Relaxed structures from a DFT study of Zn on Cu's site in Cu2O (Pn-3m)

They can include metastable forms and reference structures, such as a clean host or a free molecule. Learned potentials proposed many of the starting structures, and made any amorphous part.

A periodic cell (Cu79O40Zn, charge +1), relaxed in HSE06:
120
Lattice="-8.5633 4.2816 8.5633 8.5633 -8.5633 4.2816 8.5633 4.2816 8.5633" pbc="T T T"
Cu 1.071 -1.075 1.076
O 2.133 -2.151 2.144
Cu 3.2 -1.073 3.205
Cu 1.046 1.046 3.195
O 4.286 -4.269 4.285
O -0.015 -0.014 4.277
O 4.268 0.017 4.267
Cu 7.479 -3.206 5.339
Cu 1.061 -1.075 5.35
Cu 5.347 -1.055 5.345
Cu -1.076 1.064 5.349
Cu 3.215 1.089 5.336
Cu 7.491 -7.493 5.356
Cu 5.349 -5.349 5.354
Cu 3.214 -3.202 5.354
O 6.414 -6.429 6.42
O 2.144 -2.128 6.42
O 6.419 -2.131 6.414
O -2.128 2.15 6.417
O 6.439 2.139 6.436
O 2.162 2.164 6.402
Cu 7.491 -5.362 7.483
Cu 1.078 -3.203 7.493
Cu 5.354 -3.208 7.485
Cu 9.648 -3.224 7.492
Cu 3.215 -1.066 7.495
Cu 7.489 -1.069 7.49
Cu -1.052 -1.049 7.492
Cu -3.2 1.079 7.489
Cu 1.086 1.09 7.479
Cu 5.365 1.071 7.505
Cu -5.349 3.198 7.48
Cu -1.068 3.219 7.497
Cu 3.225 3.226 7.496
Cu 7.509 3.212 7.508
O 8.58 -4.296 8.546
O -4.277 4.272 8.547
O 4.29 -4.282 8.556
O 0.017 0.025 8.558
O 4.284 0.003 8.564
O 8.564 -0.008 8.564
O 4.288 4.288 8.576
Cu 5.36 -5.35 9.627
Cu 9.651 -5.348 9.616
Cu 3.214 -3.216 9.624
Cu 7.506 -3.218 9.624
Cu 1.075 -1.061 9.625
Cu 5.354 -1.074 9.63
Cu 9.632 -1.065 9.646
Cu -1.063 1.085 9.631
Cu 3.212 1.07 9.634
Cu 7.487 1.056 9.637
Cu -3.208 3.206 9.622
Cu 1.069 3.215 9.638
Cu 5.349 3.202 9.643
Cu 11.787 -3.188 9.66
O 2.136 -2.147 10.691
O 6.429 -2.148 10.694
O 10.701 -2.132 10.721
O -2.14 2.149 10.704
O 2.139 2.138 10.703
O 6.407 2.116 10.709
Cu 1.073 -3.211 11.771
Cu 5.358 -3.223 11.757
Cu 9.629 -3.2 11.793
Cu 13.914 -3.211 11.779
Cu -1.085 -1.071 11.76
Cu 3.199 -1.085 11.771
Cu 7.491 -1.078 11.771
Cu 11.773 -1.057 11.787
Cu -3.21 1.079 11.774
Cu 1.058 1.07 11.763
Cu 5.338 1.05 11.788
Cu 9.624 1.061 11.779
Cu -1.066 3.21 11.778
Cu 3.209 3.207 11.773
Cu 7.476 3.19 11.775
Cu 1.069 5.348 11.782
Cu 5.345 5.343 11.774
Cu -3.224 5.365 11.776
O -0.016 0.001 12.832
O 4.279 4.269 12.847
O 0.012 -4.272 12.856
O 8.558 -4.274 12.855
O 4.261 -0.023 12.866
O 8.552 -0.009 12.85
O 0.005 4.272 12.854
Cu 3.199 -3.234 13.889
Cu 7.481 -3.205 13.925
Cu 11.773 -3.207 13.925
Cu 1.045 -1.083 13.891
Cu 5.336 -1.075 13.933
Cu 9.626 -1.072 13.923
Cu 3.209 1.052 13.932
Cu 7.499 1.077 13.919
Cu 1.076 3.196 13.922
Cu 5.362 3.216 13.918
Cu -1.056 5.347 13.929
Cu 3.209 5.342 13.914
O 2.146 -2.136 14.989
O 6.406 -2.127 15.003
O 10.696 -2.14 14.993
O 2.156 2.124 15.001
O 6.439 2.156 14.991
O 2.137 6.41 14.982
Zn 3.212 -1.07 16.056
Cu 7.496 -1.061 16.067
Cu 11.775 -1.071 16.056
Cu 5.378 1.095 16.073
Cu 3.223 3.214 16.063
Cu 1.07 5.343 16.057
O 4.278 -0.005 17.124
O 8.573 0.007 17.129
O 4.291 4.291 17.124
Cu 5.379 -1.057 18.222
Cu 9.638 -1.074 18.196
Cu 7.495 1.071 18.193
Cu 5.353 3.215 18.192
Cu 3.212 5.352 18.197
O 6.411 2.131 19.256

A periodic cell (Cu79O40Zn, net moment 1 μB), relaxed in HSE06:
120
Lattice="-8.5633 4.2816 8.5633 8.5633 -8.5633 4.2816 8.5633 4.2816 8.5633" pbc="T T T"
O 0.001 0.001 0.018
Cu 1.073 -1.069 1.088
O 2.142 -2.136 2.162
Cu 3.221 -1.055 3.214
Cu 1.017 1.046 3.276
O 4.308 -4.267 4.287
O -0.035 -0.033 4.348
O 4.304 0.038 4.253
Cu 7.495 -3.212 5.334
Cu 5.36 -1.051 5.324
Cu 7.49 -7.492 5.368
Cu 5.362 -5.347 5.362
Cu 3.227 -3.211 5.358
Cu 1.062 -1.095 5.391
Cu -1.105 1.057 5.392
Cu 3.219 1.061 5.353
O 6.42 -6.421 6.439
O 2.152 -2.16 6.439
O 6.418 -2.138 6.393
O -2.178 2.141 6.439
O 2.135 2.124 6.414
O 6.459 2.13 6.42
Cu 7.497 -5.348 7.504
Cu 1.074 -3.22 7.51
Cu 5.358 -3.206 7.476
Cu 9.645 -3.21 7.475
Cu -1.083 -1.082 7.509
Cu 3.226 -1.077 7.489
Cu 7.497 -1.08 7.462
Cu -3.241 1.064 7.509
Cu 1.068 1.059 7.492
Cu 5.376 1.063 7.479
Cu -5.351 3.217 7.493
Cu -1.079 3.194 7.492
Cu 3.199 3.202 7.488
Cu 7.512 3.208 7.498
O 4.302 -0.003 8.546
O 8.576 -0.015 8.527
O 0.021 4.24 8.55
O 4.291 -4.274 8.552
O 8.582 -4.273 8.56
O -0.008 -0.002 8.566
Cu 9.619 -5.357 9.648
Cu 5.341 -5.348 9.634
Cu 3.208 -3.218 9.623
Cu 7.503 -3.212 9.631
Cu 1.058 -1.08 9.629
Cu 5.368 -1.077 9.62
Cu 9.626 -1.059 9.635
Cu -1.077 1.075 9.629
Cu 3.23 1.063 9.621
Cu 7.525 1.076 9.59
Cu -3.225 3.228 9.622
Cu 1.091 3.184 9.631
Cu 5.363 3.231 9.605
Cu 11.739 -3.201 9.706
O 6.472 2.175 10.644
O 2.123 -2.161 10.691
O 6.427 -2.149 10.703
O 10.677 -2.098 10.745
O 2.161 2.122 10.706
O -2.146 2.16 10.686
Cu 3.225 -1.071 11.702
Cu 5.393 1.093 11.679
Cu -3.184 5.383 11.734
Cu 1.065 -3.218 11.782
Cu 5.342 -3.208 11.772
Cu 9.629 -3.211 11.786
Cu 13.902 -3.206 11.779
Cu -1.073 -1.07 11.773
Cu 7.491 -1.07 11.773
Cu 11.774 -1.042 11.798
Cu -3.202 1.087 11.767
Cu 1.082 1.056 11.769
Cu 9.627 1.076 11.79
Cu -1.061 3.211 11.76
Cu 3.229 3.195 11.774
Cu 7.499 3.21 11.78
Cu 1.081 5.346 11.771
Cu 5.355 5.344 11.785
O 4.326 0.014 12.719
O 4.258 -4.259 12.85
O 12.825 -4.278 12.839
O 0.007 -0.007 12.838
O 0.02 4.263 12.837
O 8.548 0.006 12.852
O 4.296 4.259 12.852
Cu 3.144 -3.23 13.933
Cu 7.538 -3.231 13.895
Cu 11.769 -3.206 13.918
Cu 1.024 -1.106 13.935
Cu 5.361 -1.057 13.881
Cu 9.628 -1.063 13.917
Cu 3.26 1.031 13.877
Cu 7.48 1.067 13.937
Cu 1.094 3.187 13.9
Cu 5.356 3.191 13.936
Cu -1.043 5.341 13.907
Cu 3.226 5.339 13.912
O 6.487 -2.137 14.943
O 10.704 -2.132 14.987
O 2.173 2.109 14.955
O 6.404 2.115 15.024
O 2.16 6.419 14.977
O 2.071 -2.166 15.051
Zn 3.521 -0.984 15.658
Cu 7.528 -1.075 16.048
Cu 3.207 3.195 16.049
Cu 1.089 5.342 16.035
Cu 11.781 -1.066 16.053
Cu 5.335 1.069 16.141
O 8.562 0 17.146
O 4.256 4.27 17.138
O 4.227 -0.015 17.221
Cu 9.642 -1.074 18.201
Cu 7.483 1.069 18.209
Cu 5.336 3.208 18.205
Cu 3.2 5.352 18.211
Cu 5.347 -1.068 18.254
O 6.413 2.144 19.274

A periodic cell (Cu79O40Zn, charge -1), relaxed in HSE06:
120
Lattice="-8.5633 4.2816 8.5633 8.5633 -8.5633 4.2816 8.5633 4.2816 8.5633" pbc="T T T"
Cu 1.072 -1.091 1.047
O 2.152 -2.143 2.128
Cu 3.193 -1.067 3.219
Cu 1.048 1.064 3.245
O 4.301 -4.294 4.269
O -0.035 -0.019 4.282
O 4.236 0.015 4.302
Cu 7.519 -7.505 5.33
Cu 5.39 -5.346 5.338
Cu 3.239 -3.209 5.334
Cu 1.062 -1.078 5.334
Cu 5.38 -1.087 5.256
Cu -1.085 1.076 5.345
Cu 3.177 1.089 5.378
O 6.52 -2.172 6.206
O 6.481 -6.402 6.399
O 2.154 -2.139 6.385
O 6.388 2.101 6.447
O -2.151 2.163 6.399
O 2.101 2.176 6.428
Cu 5.45 -3.143 7.429
Cu 7.514 -5.313 7.493
Cu 1.081 -3.198 7.458
Cu 9.617 -3.183 7.505
Cu -1.068 -1.082 7.494
Cu 7.488 -1.074 7.493
Cu 3.126 -1.022 7.507
Cu -3.199 1.079 7.473
Cu 1.053 1.081 7.499
Cu 5.27 1.065 7.537
Cu -5.353 3.214 7.481
Cu -1.095 3.234 7.482
Cu 3.19 3.212 7.516
Cu 7.48 3.178 7.485
O 4.336 -4.237 8.496
O 8.739 0.039 8.485
O 8.538 -4.226 8.589
O 0.004 -0.021 8.563
O 4.108 0.062 8.635
O 4.281 4.258 8.594
O -4.348 4.224 8.651
Zn 5.707 -1.103 9.231
Cu 5.368 -5.32 9.589
Cu 9.604 -5.31 9.64
Cu 3.239 -3.214 9.593
Cu 1.086 -1.093 9.633
Cu 9.719 -1.046 9.602
Cu 7.545 1.018 9.56
Cu -1.06 1.057 9.624
Cu 5.374 3.181 9.639
Cu 7.446 -3.176 9.704
Cu 11.776 -3.213 9.655
Cu 3.083 1.148 9.682
Cu -3.221 3.176 9.67
Cu 1.024 3.272 9.656
O 2.167 -2.169 10.695
O 10.703 -2.147 10.722
O -2.106 2.13 10.705
O 6.464 2.091 10.666
O 2.079 2.249 10.772
O 6.352 -2.167 10.881
Cu -1.062 -1.146 11.724
Cu 7.495 3.182 11.747
Cu 5.418 5.368 11.748
Cu 1.085 -3.239 11.751
Cu 9.607 -3.197 11.779
Cu 13.896 -3.244 11.784
Cu 3.202 -1.078 11.787
Cu 11.783 -1.079 11.779
Cu -3.185 1.054 11.766
Cu 1.079 1.064 11.772
Cu 5.374 1.069 11.768
Cu 9.649 1.069 11.761
Cu -1.051 3.219 11.782
Cu 3.227 3.262 11.8
Cu -3.243 5.361 11.807
Cu 1.078 5.376 11.785
Cu 5.306 -3.243 11.919
Cu 7.473 -1.094 11.874
O 8.523 -4.256 12.844
O 0.067 -0.118 12.764
O 4.279 0.016 12.836
O 4.365 4.293 12.826
O 8.596 0.011 12.854
O 0.008 4.307 12.853
Cu -1.006 1.006 13.758
Cu 7.452 -3.199 13.931
Cu 11.786 -3.212 13.93
Cu 1.104 -1.121 13.914
Cu 5.329 -1.06 13.928
Cu 9.66 -1.061 13.922
Cu 3.21 1.074 13.91
Cu 7.509 1.067 13.916
Cu 1.068 3.223 13.922
Cu 5.39 3.203 13.911
Cu -1.084 5.341 13.935
Cu 3.281 5.382 13.855
Cu 3.175 -3.232 13.983
O 2.203 6.477 14.879
O 6.386 -2.135 15.017
O 10.724 -2.13 14.995
O 2.139 2.138 14.981
O 6.43 2.122 14.992
O 2.137 -2.14 15.053
Cu 11.817 -1.045 16.031
Cu 3.22 3.214 16.038
Cu 1.199 5.391 15.982
Cu 3.212 -1.059 16.102
Cu 7.475 -1.065 16.059
Cu 5.355 1.064 16.067
O 8.558 0.028 17.088
O 4.302 4.284 17.103
O 0.003 8.537 17.096
O 4.295 0.006 17.157
Cu 9.656 -1.032 18.13
Cu 5.349 -1.087 18.223
Cu 7.474 1.06 18.176
Cu 5.345 3.2 18.179
Cu 3.225 5.352 18.179
O 6.379 2.099 19.248

A periodic cell (Cu79O40Zn, charge +1), relaxed in DD-r2SCAN (12.1% exact exchange):
120
Lattice="-8.4975 4.2487 8.4975 8.4975 -8.4975 4.2487 8.4975 4.2487 8.4975" pbc="T T T"
Cu 1.061 -1.068 1.068
O 2.112 -2.139 2.128
Cu 3.172 -1.069 3.179
Cu 1.033 1.034 3.162
O -0.018 -0.017 4.239
O 4.233 0.013 4.231
O 8.509 -8.488 4.26
O 4.253 -4.235 4.252
Cu 7.432 -7.436 5.315
Cu 5.305 -5.308 5.312
Cu 3.189 -3.174 5.312
Cu 7.421 -3.181 5.296
Cu 1.051 -1.066 5.306
Cu 5.305 -1.046 5.302
Cu -1.067 1.055 5.305
Cu 3.191 1.083 5.291
O 6.36 -6.382 6.371
O 2.127 -2.108 6.37
O 6.369 -2.113 6.362
O -2.108 2.135 6.367
O 6.39 2.125 6.386
O 2.15 2.151 6.354
Cu 7.429 -5.323 7.424
Cu 1.072 -3.175 7.435
Cu 5.314 -3.183 7.425
Cu 9.575 -3.202 7.434
Cu 3.191 -1.055 7.436
Cu 7.432 -1.061 7.431
Cu -1.041 -1.036 7.435
Cu -3.173 1.075 7.43
Cu 1.081 1.087 7.421
Cu 5.326 1.064 7.447
Cu -5.309 3.172 7.421
Cu -1.058 3.196 7.44
Cu 3.202 3.204 7.442
Cu 7.452 3.187 7.451
O 4.26 -4.25 8.488
O 8.511 -4.265 8.478
O 0.019 0.031 8.492
O 4.253 0.004 8.498
O 8.498 -0.01 8.499
O -4.247 4.24 8.479
O 4.255 4.257 8.516
Cu 9.58 -5.306 9.54
Cu 3.19 -3.192 9.546
Cu 7.448 -3.196 9.548
Cu 1.067 -1.052 9.548
Cu -3.186 3.183 9.546
Cu 5.322 -5.309 9.55
Cu 11.702 -3.162 9.589
Cu 5.313 -1.067 9.554
Cu 9.558 -1.059 9.573
Cu 7.427 1.044 9.563
Cu -1.054 1.08 9.556
Cu 3.186 1.062 9.56
Cu 1.059 3.191 9.565
Cu 5.306 3.176 9.572
O 2.117 -2.133 10.603
O 6.379 -2.135 10.609
O 10.619 -2.116 10.64
O -2.126 2.134 10.62
O 2.12 2.12 10.621
O 6.353 2.093 10.628
Cu 1.064 -3.188 11.678
Cu 5.315 -3.2 11.664
Cu 9.555 -3.174 11.704
Cu 13.806 -3.186 11.69
Cu -1.079 -1.063 11.669
Cu 3.171 -1.08 11.677
Cu 7.431 -1.072 11.68
Cu 11.681 -1.048 11.698
Cu 5.292 1.037 11.698
Cu 9.545 1.049 11.689
Cu -3.187 1.072 11.682
Cu 1.047 1.06 11.672
Cu -1.06 3.185 11.688
Cu 3.182 3.179 11.683
Cu 7.414 3.161 11.684
Cu -3.203 5.326 11.685
Cu 1.059 5.307 11.695
Cu 5.301 5.299 11.684
O -0.018 -0.001 12.733
O 4.245 4.232 12.75
O 8.491 -4.239 12.759
O 4.223 -0.027 12.765
O 8.481 -0.011 12.753
O 0.003 4.237 12.757
Cu 3.167 -3.212 13.779
Cu 7.422 -3.178 13.82
Cu 11.681 -3.181 13.822
Cu 1.033 -1.082 13.782
Cu 5.29 -1.067 13.829
Cu 9.548 -1.064 13.818
Cu 3.182 1.041 13.828
Cu 7.44 1.069 13.814
Cu 1.068 3.17 13.817
Cu 5.322 3.19 13.813
Cu -1.048 5.306 13.823
Cu 3.184 5.298 13.808
O 2.124 -2.125 14.869
O 6.359 -2.108 14.89
O 10.61 -2.123 14.88
O 2.14 2.111 14.888
O 6.391 2.141 14.88
O 2.12 6.359 14.867
Zn 3.188 -1.063 15.931
Cu 7.441 -1.05 15.944
Cu 11.684 -1.062 15.933
Cu 3.2 3.193 15.94
Cu 1.062 5.301 15.934
Cu 5.34 1.091 15.958
O 4.249 0 16.996
O 8.511 0.009 16.998
O 4.26 4.263 16.992
Cu 9.565 -1.065 18.056
Cu 5.34 -1.042 18.084
Cu 7.438 1.063 18.053
Cu 5.312 3.192 18.051
Cu 3.186 5.311 18.057
O 6.361 2.115 19.108

A periodic cell (Cu79O40Zn, net moment 1 μB), relaxed in DD-r2SCAN (12.1% exact exchange):
120
Lattice="-8.4975 4.2487 8.4975 8.4975 -8.4975 4.2487 8.4975 4.2487 8.4975" pbc="T T T"
O -0.012 0.001 0.034
Cu 1.061 -1.052 1.095
O 2.127 -2.106 2.163
Cu 3.203 -1.026 3.195
Cu 1.004 1.059 3.291
O 4.283 0.069 4.21
O 4.279 -4.222 4.251
O -0.04 -0.028 4.34
Cu 7.422 -7.428 5.339
Cu 5.317 -5.296 5.324
Cu 3.202 -3.184 5.32
Cu 7.437 -3.189 5.289
Cu 5.321 -1.025 5.269
Cu 3.193 1.052 5.321
Cu 1.049 -1.09 5.368
Cu -1.114 1.048 5.369
O 6.359 -2.119 6.328
O 6.361 -6.361 6.4
O 2.132 -2.152 6.4
O -2.19 2.123 6.4
O 2.104 2.098 6.371
O 6.411 2.132 6.35
Cu 5.31 -3.171 7.414
Cu 9.556 -3.181 7.42
Cu 3.202 -1.066 7.428
Cu 7.432 -1.072 7.392
Cu 1.049 1.04 7.443
Cu 5.338 1.068 7.4
Cu -5.321 3.203 7.446
Cu -1.082 3.158 7.435
Cu 3.161 3.173 7.432
Cu 7.45 3.191 7.438
Cu 7.43 -5.298 7.458
Cu 1.06 -3.198 7.468
Cu -1.091 -1.087 7.465
Cu -3.243 1.053 7.46
O 4.254 -4.228 8.488
O 8.506 -4.231 8.508
O -0.023 -0.01 8.508
O 4.276 0.007 8.463
O 8.503 -0.018 8.45
O 0.031 4.183 8.475
Cu 5.325 -1.061 9.538
Cu 3.213 1.055 9.541
Cu 7.473 1.078 9.504
Cu -3.215 3.222 9.548
Cu 5.323 3.218 9.526
Cu 5.285 -5.3 9.566
Cu 9.523 -5.317 9.593
Cu 3.174 -3.19 9.555
Cu 7.431 -3.18 9.567
Cu 11.613 -3.182 9.634
Cu 1.035 -1.077 9.566
Cu 9.542 -1.046 9.561
Cu -1.08 1.07 9.556
Cu 1.089 3.143 9.559
O 6.441 2.181 10.55
O 2.095 -2.148 10.62
O 6.362 -2.125 10.628
O 2.153 2.096 10.63
O -2.135 2.161 10.596
O 10.585 -2.068 10.672
Cu 3.205 -1.057 11.596
Cu 5.366 1.098 11.565
Cu -3.143 5.363 11.624
Cu 1.047 -3.193 11.71
Cu 5.279 -3.171 11.69
Cu 9.552 -3.19 11.694
Cu 13.779 -3.176 11.692
Cu -1.071 -1.061 11.689
Cu 7.427 -1.057 11.685
Cu 11.68 -1.022 11.712
Cu 1.08 1.038 11.684
Cu -3.178 1.095 11.672
Cu 9.551 1.078 11.711
Cu -1.049 3.191 11.667
Cu 3.21 3.165 11.689
Cu 7.449 3.197 11.698
Cu 1.077 5.301 11.687
Cu 5.31 5.306 11.704
O 4.313 0.017 12.591
O 12.711 -4.245 12.74
O 0.011 -0.015 12.746
O 0.028 4.222 12.746
O 4.198 -4.202 12.767
O 8.477 0.011 12.758
O 4.268 4.219 12.761
Cu 5.346 -1.046 13.745
Cu 7.503 -3.217 13.776
Cu 11.672 -3.179 13.817
Cu 9.552 -1.051 13.814
Cu 3.251 1.011 13.752
Cu 7.415 1.053 13.843
Cu 1.093 3.144 13.792
Cu 5.312 3.156 13.844
Cu -1.03 5.305 13.793
Cu 3.203 5.293 13.81
Cu 3.09 -3.192 13.855
Cu 1.006 -1.096 13.857
O 6.47 -2.114 14.806
O 2.163 2.062 14.831
O 10.619 -2.111 14.879
O 6.336 2.078 14.93
O 2.149 6.37 14.866
O 2.048 -2.124 14.981
Zn 3.561 -0.996 15.488
Cu 7.487 -1.068 15.922
Cu 11.688 -1.051 15.935
Cu 3.169 3.154 15.923
Cu 1.08 5.299 15.908
Cu 5.262 1.053 16.043
O 8.487 0.002 17.033
O 4.193 4.231 17.011
O 4.143 -0.031 17.088
Cu 5.281 -1.053 18.109
Cu 9.564 -1.065 18.073
Cu 7.408 1.064 18.079
Cu 5.274 3.185 18.07
Cu 3.162 5.316 18.081
O 6.347 2.136 19.134

A periodic cell (Cu79O40Zn, charge -1), relaxed in DD-r2SCAN (12.1% exact exchange):
120
Lattice="-8.4975 4.2487 8.4975 8.4975 -8.4975 4.2487 8.4975 4.2487 8.4975" pbc="T T T"
Cu 1.053 -1.089 1.035
O 2.132 -2.123 2.11
Cu 3.154 -1.057 3.208
Cu 1.025 1.055 3.241
O 4.27 -4.258 4.24
O -0.053 -0.03 4.257
O 4.184 0.012 4.295
Cu 5.345 -1.085 5.208
Cu 7.455 -7.454 5.29
Cu 5.356 -5.299 5.297
Cu 3.222 -3.172 5.295
Cu 1.053 -1.066 5.299
Cu -1.092 1.071 5.302
Cu 3.137 1.081 5.365
O 6.5 -2.151 6.139
O 2.153 -2.103 6.343
O -2.151 2.162 6.337
O 6.447 -6.339 6.353
O 6.302 2.054 6.413
O 2.07 2.167 6.4
Cu 1.074 -3.157 7.395
Cu 5.432 -3.102 7.356
Cu -1.068 -1.08 7.436
Cu 7.466 -1.062 7.404
Cu -3.179 1.081 7.409
Cu 7.391 3.134 7.428
Cu -5.325 3.204 7.421
Cu -1.11 3.221 7.421
Cu 7.46 -5.259 7.451
Cu 9.533 -3.145 7.47
Cu 3.101 -1.016 7.492
Cu 5.204 1.038 7.521
Cu 1.033 1.072 7.456
Cu 3.151 3.186 7.486
O 4.308 -4.16 8.418
O 8.692 0.043 8.397
O -0.005 -0.029 8.503
O 8.456 -4.171 8.553
O 4.087 0.023 8.642
O -4.336 4.202 8.597
O 4.235 4.218 8.559
Zn 5.714 -1.083 9.117
Cu 5.319 -5.253 9.502
Cu 3.193 -3.187 9.522
Cu 9.656 -1.027 9.523
Cu -1.062 1.049 9.547
Cu 7.498 1.002 9.467
Cu 9.516 -5.256 9.589
Cu 11.672 -3.181 9.601
Cu 7.35 -3.138 9.648
Cu 1.069 -1.088 9.572
Cu 5.33 3.143 9.58
Cu -3.208 3.158 9.597
Cu 0.997 3.26 9.587
Cu 3.058 1.124 9.651
O 2.137 -2.157 10.632
O 6.422 2.048 10.578
O -2.095 2.121 10.619
O 10.602 -2.124 10.657
O 2.051 2.25 10.695
O 6.236 -2.115 10.778
Cu -1.064 -1.156 11.632
Cu 1.055 -3.227 11.664
Cu 9.504 -3.163 11.699
Cu 13.77 -3.231 11.711
Cu 3.151 -1.067 11.726
Cu 11.682 -1.067 11.701
Cu -3.16 1.048 11.672
Cu 1.071 1.054 11.68
Cu 5.33 1.07 11.697
Cu 9.568 1.056 11.662
Cu 7.433 3.142 11.654
Cu -1.046 3.202 11.689
Cu 3.199 3.25 11.713
Cu -3.24 5.321 11.742
Cu 5.387 5.337 11.656
Cu 1.064 5.354 11.7
Cu 5.216 -3.188 11.829
Cu 7.372 -1.08 11.777
O 0.076 -0.143 12.65
O 4.233 0.025 12.749
O 8.516 0.001 12.738
O 4.342 4.267 12.724
O 8.427 -4.215 12.752
O 0.003 4.285 12.754
Cu -0.984 0.987 13.629
Cu 3.264 5.356 13.734
Cu 7.364 -3.17 13.834
Cu 11.687 -3.177 13.843
Cu 1.095 -1.12 13.817
Cu 5.27 -1.048 13.834
Cu 9.579 -1.044 13.81
Cu 3.173 1.075 13.817
Cu 7.445 1.052 13.8
Cu 1.054 3.208 13.817
Cu 5.349 3.178 13.804
Cu -1.098 5.294 13.831
Cu 3.134 -3.201 13.9
O 2.19 6.449 14.739
O 6.312 -2.118 14.92
O 10.638 -2.089 14.889
O 2.109 2.13 14.877
O 6.376 2.097 14.874
O 2.11 -2.116 14.971
Cu 1.207 5.363 15.839
Cu 7.401 -1.05 15.94
Cu 11.728 -1.003 15.904
Cu 3.193 3.197 15.917
Cu 3.178 -1.04 16.007
Cu 5.309 1.058 15.954
O 8.48 0.047 16.944
O 4.258 0.019 17.048
O 4.272 4.258 16.97
O -0.022 8.452 16.959
Cu 9.577 -1.004 17.972
Cu 7.397 1.052 18.036
Cu 5.295 3.175 18.043
Cu 3.201 5.318 18.036
Cu 5.29 -1.086 18.1
O 6.304 2.069 19.109

A periodic cell (Cu79O40Zn, charge +1), relaxed in r2SCAN:
120
Lattice="-8.4939 4.2469 8.4939 8.4939 -8.4939 4.2469 8.4939 4.2469 8.4939" pbc="T T T"
Cu 1.069 -1.069 1.07
O 2.123 -2.127 2.139
Cu 3.185 -1.059 3.194
Cu 1.052 1.025 3.17
O -0.017 -0.024 4.232
O 4.253 -4.239 4.26
O 4.253 0.002 4.254
Cu 7.431 -7.453 5.307
Cu 5.299 -5.325 5.311
Cu 3.189 -3.177 5.318
Cu 7.428 -3.201 5.295
Cu 1.055 -1.066 5.305
Cu 5.32 -1.063 5.315
Cu -1.062 1.052 5.294
Cu 3.195 1.064 5.311
O 2.131 2.166 6.323
O 6.349 -6.408 6.363
O 2.126 -2.11 6.373
O 6.387 -2.131 6.369
O -2.097 2.138 6.354
O 6.381 2.114 6.382
Cu 7.401 -5.329 7.411
Cu 1.066 -3.181 7.429
Cu 5.315 -3.191 7.425
Cu 9.553 -3.166 7.428
Cu 3.188 -1.055 7.438
Cu 7.441 -1.064 7.431
Cu -1.033 -1.04 7.433
Cu -3.151 1.084 7.433
Cu 1.08 1.095 7.398
Cu 5.317 1.058 7.447
Cu -5.303 3.183 7.426
Cu -1.047 3.201 7.424
Cu 3.194 3.197 7.42
Cu 7.446 3.176 7.44
O 8.476 -4.245 8.449
O 4.252 -4.25 8.486
O 0.039 0.028 8.477
O 4.246 0.004 8.505
O 8.502 -0.005 8.496
O -8.477 4.24 8.498
O -4.235 4.238 8.487
O 4.252 4.235 8.507
Cu 5.32 -5.305 9.543
Cu 9.562 -5.286 9.5
Cu 3.189 -3.191 9.548
Cu 7.436 -3.181 9.542
Cu 1.079 -1.053 9.541
Cu -1.04 1.066 9.545
Cu -3.175 3.175 9.549
Cu 11.737 -3.171 9.587
Cu 5.306 -1.061 9.563
Cu 9.569 -1.051 9.566
Cu 7.423 1.038 9.564
Cu 3.178 1.062 9.564
Cu 1.061 3.192 9.553
Cu 5.3 3.158 9.567
O 2.122 -2.13 10.607
O 6.376 -2.125 10.614
O 10.638 -2.117 10.616
O -2.117 2.108 10.61
O 2.107 2.119 10.622
O 6.344 2.079 10.631
Cu 1.068 -3.191 11.675
Cu 5.317 -3.193 11.671
Cu 9.567 -3.166 11.683
Cu 13.803 -3.203 11.684
Cu -1.067 -1.082 11.67
Cu 3.165 -1.071 11.687
Cu 7.43 -1.062 11.681
Cu 11.686 -1.05 11.69
Cu 1.042 1.049 11.67
Cu 5.274 1.043 11.712
Cu -3.178 1.056 11.682
Cu 9.549 1.058 11.69
Cu -1.062 3.175 11.671
Cu 3.169 3.175 11.686
Cu 7.409 3.151 11.68
Cu -3.166 5.285 11.681
Cu 1.057 5.308 11.672
Cu 5.291 5.276 11.682
O 8.502 -4.231 12.735
O -0.002 -0.027 12.738
O 8.481 -0.001 12.749
O -0.005 4.243 12.73
O 4.193 -0.003 12.783
O 4.233 4.222 12.757
Cu 3.206 -3.199 13.805
Cu 7.426 -3.177 13.795
Cu 11.68 -3.191 13.808
Cu 1.039 -1.135 13.772
Cu 5.282 -1.064 13.811
Cu 9.55 -1.061 13.805
Cu 7.433 1.07 13.814
Cu 1.055 3.193 13.804
Cu 5.315 3.187 13.821
Cu -1.059 5.302 13.803
Cu 3.18 5.301 13.809
Cu 3.158 1.066 13.855
O 2.143 -2.136 14.883
O 6.351 -2.122 14.86
O 10.614 -2.125 14.861
O 6.384 2.137 14.886
O 2.129 2.17 14.901
O 2.121 6.371 14.864
Cu 7.423 -1.064 15.922
Cu 11.678 -1.064 15.922
Zn 2.924 -0.743 15.862
Cu 3.207 3.239 15.947
Cu 1.065 5.311 15.931
Cu 5.343 1.07 15.959
O 4.248 -0.027 16.975
O 8.497 -0.006 16.975
O 4.286 4.28 17.005
Cu 5.313 -1.093 18.049
Cu 9.556 -1.065 18.042
Cu 7.434 1.047 18.04
Cu 5.326 3.187 18.054
Cu 3.204 5.323 18.067
O 6.367 2.097 19.105
